Relaxed structures from a DFT study of W on Hf's site next to interstitial O in HfZrO4 (Pc)

They can include metastable forms and reference structures, such as a clean host or a free molecule. Learned potentials proposed many of the starting structures, and made any amorphous part.

A periodic cell (Hf23O97WZr24, charge -1, net moment 1 μB), relaxed in DD-r2SCAN (20.5% exact exchange):
145
Lattice="-5.2573 -10.0683 5.0593 -5.2122 5.0342 -10.1186 5.2723 -5.0342 -10.1186" pbc="T T T"
Zr -0.101 -1.192 -17.689
O -1.339 -4.828 -16.421
O -1.359 0.175 -16.419
O -0.661 -2.177 -15.854
Hf -2.392 -6.217 -15.199
Hf 0.214 -3.886 -15.183
Hf -2.407 -1.19 -15.158
O -3.768 -5.233 -13.911
O -1.175 -4.838 -13.909
O -3.779 -0.161 -13.922
O -1.164 0.197 -13.894
O -4.372 -2.784 -13.543
O 0.727 -2.878 -13.359
O -4.537 -7.937 -13.324
O -1.901 -7.181 -13.345
O -1.877 -2.155 -13.32
Zr -2.752 -8.885 -12.664
Zr -2.752 -3.885 -12.664
Zr -5.381 -6.219 -12.578
Zr -0.123 -6.227 -12.649
Zr 2.492 -3.853 -12.635
Zr -0.108 -1.18 -12.626
Zr -2.731 1.185 -12.63
O -5.861 -3.122 -11.531
O -3.978 -10.256 -11.366
O -1.369 -9.87 -11.393
O 1.247 -5.226 -11.376
O -4.051 -5.138 -11.353
O 3.863 -4.872 -11.362
O -1.383 -4.837 -11.378
O -3.971 -0.234 -11.397
O -1.347 0.221 -11.357
O -3.305 -7.868 -10.839
O -0.687 -7.193 -10.819
O 1.922 -2.836 -10.85
O -0.693 -2.166 -10.806
O -3.313 2.163 -10.822
O -5.92 -7.264 -10.745
O -3.29 -2.848 -10.708
Hf -2.423 -11.224 -10.126
Hf -5.036 -8.911 -10.103
Hf 0.186 -8.898 -10.142
Hf -2.446 -6.181 -10.131
Hf 2.825 -6.227 -10.108
Hf 0.205 -3.855 -10.118
Hf -2.377 -1.104 -10.089
Hf -5.044 1.107 -10.109
W -4.957 -3.603 -9.998
O -5.677 -1.782 -9.68
O -6.413 -4.716 -8.993
O -1.205 -9.86 -8.871
O 1.44 -5.211 -8.874
O -3.827 -5.111 -8.923
O 4.073 -4.887 -8.855
O -1.181 -4.832 -8.861
O -3.768 -0.139 -8.851
O -3.798 -10.253 -8.838
O -1.149 0.201 -8.842
O -6.51 0.357 -8.817
O -1.916 -12.235 -8.336
O -4.519 -7.869 -8.302
O 0.697 -7.897 -8.335
O -1.944 -7.151 -8.313
O 3.304 -7.148 -8.269
O 0.712 -2.864 -8.312
O -1.924 -2.126 -8.278
O -4.54 2.165 -8.309
O -7.139 -7.146 -8.242
O -4.542 -3.006 -8.039
O -7.367 -2.001 -7.968
Zr -0.163 -11.238 -7.586
Zr -2.76 -8.87 -7.581
Zr 2.472 -8.867 -7.58
Zr -0.129 -6.214 -7.603
Zr -5.374 -6.148 -7.645
Zr 2.5 -3.875 -7.601
Zr -2.701 -3.84 -7.551
Zr -5.433 -1.18 -7.627
Zr -0.107 -1.153 -7.564
Zr -2.757 1.193 -7.566
Zr -8.037 -3.837 -7.549
O -6.611 -4.841 -6.365
O 1.237 -10.265 -6.317
O -4.006 -10.239 -6.295
O -1.39 -9.89 -6.331
O -3.972 -5.254 -6.343
O -9.258 -5.226 -6.297
O 1.24 -5.239 -6.319
O -1.348 -4.847 -6.307
O -4.009 -0.205 -6.327
O -1.423 0.195 -6.298
O -0.702 -12.262 -5.804
O -3.303 -7.892 -5.768
O 1.941 -7.883 -5.807
O -5.913 -7.187 -5.757
O -0.699 -7.236 -5.826
O 1.902 -2.863 -5.811
O -0.699 -2.182 -5.766
O -3.33 2.189 -5.769
O -8.561 -2.906 -5.668
O -3.266 -2.901 -5.693
O -5.908 -2.161 -5.692
Hf 0.199 -8.91 -5.078
Hf -7.664 -6.209 -5.071
Hf -2.425 -6.207 -5.085
Hf -5.031 -3.863 -5.076
Hf 0.193 -3.869 -5.069
Hf -2.442 -1.174 -5.053
Hf 0.165 -13.925 -5.025
Hf -2.426 -11.228 -5.032
Hf -5.016 -8.862 -5.023
O -3.768 -10.241 -3.758
O -1.137 -9.884 -3.815
O -9.052 -5.241 -3.791
O -3.798 -5.22 -3.81
O -6.434 -4.84 -3.832
O -1.168 -4.847 -3.791
O -3.823 -0.192 -3.797
O -1.209 0.175 -3.787
O -1.882 -12.329 -3.347
O -7.154 -7.194 -3.259
O -1.893 -7.183 -3.345
O 0.735 -2.845 -3.278
O -4.5 -7.887 -3.206
O -4.54 -2.899 -3.216
O -1.921 -2.177 -3.229
Zr -0.131 -6.267 -2.595
Zr -5.381 -6.199 -2.546
Zr -2.755 -3.889 -2.509
Zr -0.159 -1.188 -2.513
Zr -2.667 -8.855 -2.435
O -1.731 -10.34 -1.473
O -4.024 -5.226 -1.26
O -1.391 -5.023 -1.253
O -4.142 -10.191 -1.206
O -5.948 -7.197 -0.718
O -3.325 -2.882 -0.7
O -0.731 -2.253 -0.726
O -3.24 -7.89 -0.592
Hf -2.53 -11.287 0.041
Hf -5.108 -8.879 0.034
Hf -2.46 -6.19 0.152
O -3.853 -10.245 1.295
O -3.887 -5.207 1.259
O -4.605 -7.916 1.846

A periodic cell (Hf23O97WZr24, charge +2), relaxed in r2SCAN:
145
Lattice="-5.2808 -10.1022 5.078 -5.2348 5.0511 -10.1561 5.2962 -5.0511 -10.1561" pbc="T T T"
Zr -0.068 -1.159 -17.834
O -1.303 -4.841 -16.5
O -1.347 0.063 -16.484
O -0.635 -2.438 -16.027
W 0.184 -3.978 -15.431
Hf -2.423 -6.255 -15.252
Hf -2.466 -1.161 -15.191
O -0.999 -4.746 -14.095
O -3.73 -5.201 -13.976
O 0.557 -2.593 -14.025
O -3.818 -0.198 -13.971
O -1.199 0.219 -13.975
O -4.506 -7.918 -13.429
O -1.883 -7.144 -13.427
O -4.547 -2.873 -13.416
O -1.924 -2.122 -13.353
Zr -2.727 -8.884 -12.687
Zr -5.373 -6.241 -12.679
Zr -0.075 -6.201 -12.692
Zr -2.772 -3.816 -12.667
O 0.708 -2.99 -12.658
Zr -2.769 1.206 -12.695
Zr 2.655 -3.895 -12.6
Zr -0.176 -1.068 -12.593
O -1.352 -4.846 -11.47
O -4.016 -10.337 -11.394
O -1.402 -9.928 -11.402
O 1.328 -5.296 -11.426
O -4.002 -5.237 -11.419
O 3.951 -4.895 -11.378
O -4.01 -0.187 -11.409
O -1.375 0.219 -11.403
O -3.319 -7.913 -10.877
O -5.951 -7.265 -10.862
O -0.681 -7.24 -10.913
O -3.326 -2.862 -10.857
O -5.966 -2.194 -10.853
O -3.323 2.201 -10.873
O 2.051 -2.95 -10.668
O -0.679 -2.121 -10.714
Hf 0.179 -8.934 -10.158
Hf -2.417 -6.213 -10.181
Hf -5.076 -3.899 -10.167
Hf 0.236 -3.863 -10.154
Hf -5.065 1.166 -10.156
Hf -2.471 -11.294 -10.139
Hf -5.051 -8.935 -10.137
Hf 2.839 -6.255 -10.145
Hf -2.44 -1.176 -10.127
O -3.808 -10.246 -8.857
O -1.195 -9.946 -8.899
O -3.812 -5.257 -8.902
O 1.446 -5.263 -8.884
O -6.451 -4.862 -8.892
O -1.183 -4.855 -8.922
O 4.097 -4.85 -8.883
O -3.828 -0.204 -8.866
O -6.468 0.184 -8.896
O -1.185 0.207 -8.881
O -1.902 -7.225 -8.374
O -4.561 -2.916 -8.358
O -4.536 2.17 -8.369
O -1.979 -12.28 -8.329
O -4.556 -7.934 -8.324
O 0.712 -7.944 -8.336
O -7.193 -7.201 -8.318
O 3.366 -7.218 -8.332
O 0.697 -2.921 -8.276
O -7.211 -2.166 -8.344
O -1.95 -2.147 -8.293
Zr -5.437 -1.254 -7.686
Zr -2.741 1.193 -7.662
Zr -0.131 -11.281 -7.617
Zr -2.748 -8.905 -7.6
Zr 2.472 -8.901 -7.649
Zr -5.39 -6.23 -7.614
Zr -0.138 -6.223 -7.625
Zr -8.035 -3.894 -7.63
Zr -2.762 -3.88 -7.629
Zr 2.506 -3.883 -7.609
Zr -0.141 -1.193 -7.613
O -3.999 -10.295 -6.296
O 1.273 -10.297 -6.35
O -1.366 -9.914 -6.333
O 1.246 -5.258 -6.33
O -9.267 -5.235 -6.33
O -4.012 -5.226 -6.338
O -1.384 -4.859 -6.349
O -6.646 -4.848 -6.337
O -4.122 -0.171 -6.344
O -1.438 0.165 -6.326
O -0.696 -12.306 -5.81
O -3.33 -7.901 -5.78
O 1.966 -7.916 -5.786
O -5.958 -7.225 -5.768
O -0.695 -7.241 -5.791
O -8.593 -2.859 -5.789
O 1.949 -2.895 -5.765
O -3.347 -2.824 -5.813
O -5.977 -2.181 -5.82
O -0.697 -2.181 -5.751
O -3.418 2.091 -5.832
Hf 0.208 -13.971 -5.072
Hf 0.202 -8.927 -5.08
Hf -7.697 -6.217 -5.09
Hf -2.438 -6.217 -5.071
Hf -5.069 -3.868 -5.092
Hf 0.186 -3.887 -5.092
Hf -2.422 -11.275 -5.039
Hf -5.056 -8.903 -5.047
Hf -2.416 -1.198 -5.046
O -3.828 0.035 -3.91
O -3.82 -10.289 -3.787
O -1.164 -9.925 -3.809
O -9.083 -5.228 -3.802
O -3.838 -5.218 -3.812
O -6.459 -4.825 -3.802
O -1.207 -4.847 -3.813
O -1.165 0.173 -3.785
O -7.207 -7.204 -3.27
O -1.944 -7.214 -3.254
O 0.685 -2.903 -3.261
O -4.537 -2.812 -3.305
O -1.922 -12.262 -3.209
O -4.572 -7.927 -3.244
O -1.958 -2.128 -3.231
Zr -2.783 -8.919 -2.519
Zr -5.432 -6.224 -2.534
Zr -0.168 -6.229 -2.526
Zr -2.786 -3.868 -2.53
Zr -0.113 -1.203 -2.524
O -1.409 -9.924 -1.254
O -4.065 -5.236 -1.265
O -1.421 -4.871 -1.264
O -4.055 -10.299 -1.248
O -3.379 -7.91 -0.708
O -6.058 -7.274 -0.718
O -3.35 -2.891 -0.687
O -0.719 -2.209 -0.709
Hf -2.462 -11.292 -0.001
Hf -5.105 -8.934 -0.001
Hf -2.483 -6.222 -0.015
O -3.841 -10.304 1.268
O -3.863 -5.244 1.254
O -4.601 -7.944 1.819

A periodic cell (Hf23O97WZr24), relaxed in r2SCAN:
145
Lattice="-5.2808 -10.1022 5.078 -5.2348 5.0511 -10.1561 5.2962 -5.0511 -10.1561" pbc="T T T"
Zr -0.093 -1.2 -17.755
O -1.347 -4.844 -16.474
O -1.363 0.176 -16.478
O -0.665 -2.186 -15.909
Hf -2.4 -6.228 -15.243
Hf 0.221 -3.89 -15.232
Hf -2.412 -1.191 -15.218
O -1.177 -4.849 -13.953
O -3.794 -0.162 -13.969
O -3.776 -5.255 -13.936
O -1.166 0.201 -13.945
O -4.407 -2.805 -13.557
O -4.56 -7.965 -13.375
O -1.904 -7.209 -13.403
O 0.725 -2.887 -13.408
O -1.897 -2.163 -13.366
Zr -2.764 -8.915 -12.717
Zr -0.121 -6.25 -12.691
Zr -2.757 -3.9 -12.707
Zr 2.507 -3.861 -12.677
Zr -0.107 -1.183 -12.677
Zr -2.733 1.2 -12.682
Zr -5.408 -6.245 -12.618
O -5.879 -3.212 -11.543
O -3.994 -10.289 -11.408
O -1.373 -9.9 -11.44
O 1.241 -5.243 -11.41
O -1.412 -4.855 -11.405
O 3.869 -4.892 -11.397
O -3.985 -0.244 -11.428
O -1.349 0.233 -11.396
O -4.11 -5.135 -11.344
O -3.326 -7.882 -10.886
O -0.688 -7.221 -10.855
O 1.923 -2.84 -10.89
O -0.713 -2.183 -10.852
O -3.326 2.178 -10.868
O -5.952 -7.295 -10.784
O -3.331 -2.866 -10.681
Hf -2.43 -11.261 -10.17
Hf 0.185 -8.926 -10.18
Hf -2.451 -6.212 -10.152
Hf 0.207 -3.867 -10.152
Hf -5.057 -8.947 -10.149
Hf 2.835 -6.252 -10.148
Hf -2.367 -1.092 -10.12
Hf -5.059 1.121 -10.149
W -4.983 -3.6 -10.005
O -5.694 -1.849 -9.723
O -6.321 -4.729 -9.148
O -3.812 -10.294 -8.874
O -1.208 -9.89 -8.905
O 1.457 -5.236 -8.905
O -3.798 -5.131 -8.92
O -1.163 -4.852 -8.88
O 4.097 -4.915 -8.885
O -3.791 -0.156 -8.878
O -1.156 0.205 -8.878
O -6.525 0.335 -8.854
O -1.928 -12.276 -8.374
O 0.7 -7.931 -8.362
O -4.533 -7.907 -8.337
O -7.155 -7.153 -8.278
O -1.947 -7.183 -8.337
O 3.323 -7.184 -8.304
O 0.72 -2.874 -8.347
O -1.923 -2.133 -8.314
O -4.562 2.165 -8.348
O -4.532 -2.994 -8.104
O -7.377 -2.02 -8.035
Zr -5.362 -6.194 -7.665
Zr -0.172 -11.266 -7.609
Zr -2.766 -8.912 -7.612
Zr 2.486 -8.894 -7.602
Zr -0.121 -6.243 -7.624
Zr -2.681 -3.855 -7.569
Zr 2.516 -3.896 -7.639
Zr -5.453 -1.158 -7.638
Zr -0.107 -1.161 -7.592
Zr -2.767 1.202 -7.594
Zr -8.108 -3.816 -7.539
O -6.64 -4.852 -6.437
O -4.027 -10.275 -6.316
O 1.24 -10.302 -6.323
O -1.399 -9.921 -6.346
O -3.99 -5.264 -6.35
O 1.248 -5.26 -6.336
O -9.316 -5.235 -6.305
O -1.354 -4.874 -6.315
O -4.035 -0.2 -6.34
O -1.439 0.196 -6.317
O -0.715 -12.311 -5.834
O -3.318 -7.914 -5.789
O 1.95 -7.91 -5.813
O -0.698 -7.264 -5.826
O -5.932 -7.208 -5.784
O 1.905 -2.875 -5.843
O -0.71 -2.202 -5.794
O -3.349 2.205 -5.795
O -8.614 -2.898 -5.692
O -3.289 -2.894 -5.723
O -5.946 -2.176 -5.731
Hf -2.437 -11.27 -5.051
Hf 0.199 -8.94 -5.085
Hf -7.694 -6.222 -5.103
Hf -2.435 -6.237 -5.092
Hf -5.046 -3.871 -5.097
Hf 0.194 -3.882 -5.095
Hf -2.449 -1.175 -5.069
Hf 0.148 -13.97 -5.033
Hf -5.036 -8.892 -5.048
O -6.459 -4.855 -3.867
O -3.787 -10.28 -3.772
O -1.139 -9.919 -3.827
O -9.084 -5.261 -3.806
O -3.807 -5.236 -3.815
O -1.166 -4.849 -3.8
O -3.829 -0.19 -3.805
O -1.191 0.173 -3.797
O -1.884 -12.383 -3.374
O -7.188 -7.217 -3.285
O -1.895 -7.206 -3.335
O 0.753 -2.84 -3.309
O -4.524 -7.916 -3.226
O -4.559 -2.906 -3.232
O -1.926 -2.184 -3.243
Zr -0.122 -6.259 -2.625
Zr -5.407 -6.219 -2.565
Zr -2.698 -8.892 -2.455
Zr -2.763 -3.896 -2.516
Zr -0.153 -1.192 -2.522
O -1.782 -10.413 -1.508
O -4.042 -5.251 -1.252
O -4.179 -10.229 -1.196
O -1.392 -5.056 -1.25
O -5.975 -7.226 -0.73
O -3.341 -2.894 -0.7
O -0.738 -2.271 -0.738
O -3.246 -7.913 -0.604
Hf -2.555 -11.35 0.03
Hf -5.13 -8.901 0.036
Hf -2.502 -6.194 0.137
O -3.822 -10.255 1.31
O -3.901 -5.223 1.272
O -4.632 -7.925 1.848

A periodic cell (Hf23O97WZr24, charge -1, net moment 1 μB), relaxed in r2SCAN:
145
Lattice="-5.2808 -10.1022 5.078 -5.2348 5.0511 -10.1561 5.2962 -5.0511 -10.1561" pbc="T T T"
Zr -0.098 -1.196 -17.757
O -1.347 -4.843 -16.478
O -1.366 0.178 -16.476
O -0.663 -2.186 -15.911
Hf -2.401 -6.238 -15.256
Hf 0.218 -3.898 -15.242
Hf -2.415 -1.194 -15.218
O -3.78 -5.254 -13.964
O -1.174 -4.852 -13.96
O -3.79 -0.164 -13.974
O -1.163 0.201 -13.945
O -4.396 -2.798 -13.593
O -4.561 -7.966 -13.374
O -1.912 -7.202 -13.393
O 0.727 -2.889 -13.409
O -1.888 -2.159 -13.372
Zr -2.764 -8.914 -12.714
Zr -0.121 -6.249 -12.699
Zr -2.761 -3.899 -12.715
Zr 2.505 -3.865 -12.684
Zr -0.107 -1.183 -12.675
Zr -2.742 1.188 -12.678
Zr -5.4 -6.238 -12.624
O -5.89 -3.135 -11.578
O -3.997 -10.291 -11.405
O -1.377 -9.902 -11.433
O -4.064 -5.159 -11.394
O 1.251 -5.245 -11.415
O -1.388 -4.851 -11.417
O 3.878 -4.888 -11.401
O -3.992 -0.237 -11.436
O -1.356 0.224 -11.396
O -3.319 -7.892 -10.877
O -0.689 -7.22 -10.858
O 1.931 -2.842 -10.888
O -3.329 2.173 -10.86
O -5.944 -7.288 -10.78
O -3.301 -2.857 -10.753
O -0.696 -2.175 -10.844
Hf -2.433 -11.261 -10.166
Hf 0.187 -8.927 -10.183
Hf -2.453 -6.201 -10.173
Hf 0.208 -3.868 -10.158
Hf -5.056 -8.94 -10.141
Hf 2.84 -6.248 -10.148
Hf -2.386 -1.107 -10.129
Hf -5.065 1.11 -10.149
W -4.975 -3.612 -10.034
O -5.704 -1.792 -9.714
O -3.838 -5.129 -8.956
O -6.438 -4.733 -9.03
O -3.81 -10.289 -8.87
O -1.205 -9.89 -8.904
O 1.452 -5.23 -8.908
O 4.097 -4.902 -8.888
O -1.181 -4.845 -8.894
O -3.781 -0.143 -8.883
O -1.15 0.204 -8.875
O -6.534 0.361 -8.849
O -1.928 -12.275 -8.368
O 0.696 -7.926 -8.367
O -4.542 -7.897 -8.332
O -7.173 -7.169 -8.271
O -1.957 -7.172 -8.345
O 3.316 -7.17 -8.3
O 0.712 -2.876 -8.344
O -1.935 -2.132 -8.311
O -4.563 2.169 -8.341
O -4.566 -3.017 -8.056
O -7.401 -2.007 -7.999
Zr -5.398 -6.165 -7.679
Zr -5.457 -1.182 -7.651
Zr -0.163 -11.275 -7.617
Zr -2.771 -8.899 -7.611
Zr 2.484 -8.896 -7.611
Zr -0.129 -6.234 -7.634
Zr -8.071 -3.85 -7.579
Zr -2.711 -3.852 -7.58
Zr 2.514 -3.889 -7.633
Zr -0.105 -1.158 -7.595
Zr -2.767 1.198 -7.596
O -1.4 -9.924 -6.351
O -3.992 -5.275 -6.362
O -6.642 -4.857 -6.386
O -4.028 -10.274 -6.315
O 1.24 -10.301 -6.338
O 1.243 -5.258 -6.34
O -9.302 -5.244 -6.317
O -1.357 -4.863 -6.327
O -4.029 -0.207 -6.346
O -1.433 0.197 -6.318
O -0.705 -12.306 -5.825
O -3.317 -7.917 -5.786
O 1.951 -7.907 -5.826
O -0.703 -7.264 -5.847
O -5.939 -7.215 -5.775
O 1.91 -2.871 -5.832
O -0.703 -2.192 -5.785
O -3.345 2.2 -5.788
O -8.599 -2.913 -5.686
O -3.281 -2.908 -5.71
O -5.936 -2.171 -5.708
Hf -2.436 -11.266 -5.052
Hf 0.2 -8.941 -5.1
Hf -7.696 -6.231 -5.093
Hf -2.435 -6.229 -5.107
Hf -5.051 -3.877 -5.098
Hf 0.195 -3.882 -5.092
Hf -2.451 -1.178 -5.073
Hf 0.167 -13.971 -5.046
Hf -5.037 -8.891 -5.044
O -3.779 -10.279 -3.771
O -1.137 -9.916 -3.829
O -9.087 -5.261 -3.805
O -3.811 -5.239 -3.825
O -6.458 -4.853 -3.846
O -1.169 -4.858 -3.805
O -3.835 -0.194 -3.81
O -1.209 0.178 -3.8
O -1.895 -12.37 -3.361
O -1.905 -7.205 -3.359
O -7.189 -7.216 -3.272
O 0.734 -2.857 -3.292
O -4.524 -7.916 -3.219
O -4.563 -2.911 -3.228
O -1.933 -2.181 -3.239
Zr -0.131 -6.285 -2.61
Zr -5.404 -6.219 -2.56
Zr -2.765 -3.902 -2.521
Zr -0.158 -1.193 -2.525
Zr -2.68 -8.883 -2.445
O -1.744 -10.38 -1.48
O -4.045 -5.244 -1.263
O -1.4 -5.042 -1.255
O -4.165 -10.225 -1.206
O -5.974 -7.223 -0.72
O -3.339 -2.89 -0.7
O -0.735 -2.264 -0.727
O -3.254 -7.915 -0.592
Hf -2.543 -11.328 0.041
Hf -5.132 -8.907 0.033
Hf -2.473 -6.21 0.15
O -3.867 -10.282 1.301
O -3.9 -5.226 1.263
O -4.629 -7.943 1.852
